Relaxed point defects in MgSiN2 (Pna21)

Each is one defect in a periodic cell, named by the atoms that it adds and removes. Nearby atoms may have rearranged, and its site needn't be the most stable one. Unless it was free, the lattice is the bulk crystal's, which may come from another functional.

One Mg vacancy (Mg31N64Si32, net moment 2 μB), relaxed in r2SCAN:
127
Lattice="0 6.4532 -9.9699 0 0 -19.9399 -10.544 -12.9065 9.9699" pbc="T T T"
Si -0.365 5.645 -27.413
N -0.239 5.803 -25.685
Si -2.288 2.404 -24.921
N -2.378 2.604 -23.193
Mg -3.092 0.792 -22.486
Mg -0.451 2.437 -22.479
Si -5.644 -0.814 -22.425
Si -0.368 5.634 -22.433
N -5.526 -0.616 -20.696
N -0.254 5.829 -20.704
N -3.209 1.007 -20.379
N -0.575 2.221 -20.396
Mg -4.836 -2.437 -19.985
Mg -2.21 -0.793 -19.974
Si -7.539 -4.034 -19.935
Si -2.257 2.419 -19.929
N -7.662 -3.836 -18.216
N -2.352 2.619 -18.203
N -4.7 -2.222 -17.88
N -2.06 -1.006 -17.878
Mg -8.358 -5.649 -17.493
Mg -5.74 -4.016 -17.483
Mg -3.067 0.805 -17.492
Si -0.361 5.643 -17.522
Si -3.01 -2.422 -17.443
Si -5.65 -0.803 -17.442
Mg -0.417 2.489 -17.376
N -0.324 5.988 -15.794
N -2.901 -2.623 -15.712
N -5.555 -0.607 -15.713
N -8.493 -5.447 -15.393
N -5.852 -4.25 -15.379
N -3.242 0.996 -15.393
N -0.639 2.118 -15.37
Mg -10.091 -8.889 -15.009
Mg -7.465 -7.24 -15.021
Si -7.568 -4.017 -14.959
Mg -4.856 -2.431 -15.027
Mg -2.188 -0.788 -15.025
Si -2.271 2.402 -14.951
Si -4.905 -5.657 -14.949
N -5.016 -5.848 -13.218
N -7.656 -3.835 -13.219
N -2.405 2.615 -13.221
N -9.97 -8.692 -12.908
N -7.332 -7.463 -12.908
N -4.696 -2.222 -12.908
N -2.059 -1.009 -12.91
Mg -0.438 2.44 -12.652
Si -8.278 -8.874 -12.463
Mg -8.348 -5.661 -12.536
Mg -5.714 -4.026 -12.539
Si -3.006 -2.419 -12.464
Si -5.634 -0.806 -12.459
Mg -3.083 0.793 -12.531
Si -0.398 5.682 -12.441
N -8.164 -9.068 -10.737
N -2.888 -2.616 -10.734
N -5.526 -0.615 -10.728
N -0.277 5.863 -10.718
N -0.585 2.222 -10.456
N -8.484 -5.441 -10.431
N -5.845 -4.235 -10.42
N -3.217 1.007 -10.419
Mg -2.196 -0.789 -10.05
Mg -10.094 -8.894 -10.029
Mg -7.467 -7.246 -10.039
Si -4.898 -5.645 -9.963
Si -7.529 -4.047 -9.967
Mg -4.823 -2.437 -10.036
Si -2.265 2.417 -9.981
Si -10.172 -12.075 -9.942
N -10.298 -12.271 -8.219
N -5.005 -5.835 -8.234
N -7.646 -3.842 -8.24
N -2.377 2.611 -8.245
N -9.954 -8.654 -7.933
N -7.331 -7.443 -7.947
N -4.691 -2.22 -7.932
N -2.057 -1.001 -7.936
Mg -8.35 -5.662 -7.55
Mg -0.443 2.442 -7.562
Si -8.27 -8.857 -7.46
Mg -5.71 -4.019 -7.534
Si -3.003 -2.422 -7.479
Si -5.638 -0.81 -7.475
Mg -3.085 0.793 -7.534
N -8.067 -9.047 -5.775
N -2.901 -2.625 -5.755
N -5.527 -0.627 -5.745
N -8.477 -5.442 -5.434
N -5.851 -4.225 -5.429
N -3.206 0.978 -5.421
N -0.588 2.212 -5.441
Si -10.183 -12.11 -4.979
Mg -7.503 -7.269 -5.037
Si -4.919 -5.648 -4.982
Si -7.529 -4.028 -4.985
Mg -4.824 -2.439 -5.04
Mg -2.176 -0.858 -5.02
N -7.653 -3.845 -3.256
N -10.27 -12.318 -3.247
N -5.024 -5.835 -3.249
N -7.326 -7.45 -2.932
N -4.697 -2.221 -2.934
N -2.06 -1.005 -2.928
N -9.957 -8.656 -2.72
Mg -5.715 -4.017 -2.55
Si -8.227 -8.866 -2.479
Mg -8.339 -5.66 -2.535
Si -3.014 -2.423 -2.48
N -8.141 -9.058 -0.75
N -2.901 -2.605 -0.752
N -8.488 -5.45 -0.439
N -5.852 -4.233 -0.447
Mg -10.105 -8.896 -0.091
Si -10.178 -12.086 -0.036
Mg -7.454 -7.233 -0.041
Si -4.903 -5.641 0.005
N -10.283 -12.277 1.697
N -5.02 -5.833 1.736
N -9.962 -8.671 2.022
N -7.331 -7.455 2.054
Si -8.277 -8.869 2.487
N -8.169 -9.068 4.218
Si -10.137 -12.046 5.004
N -10.275 -12.296 6.71
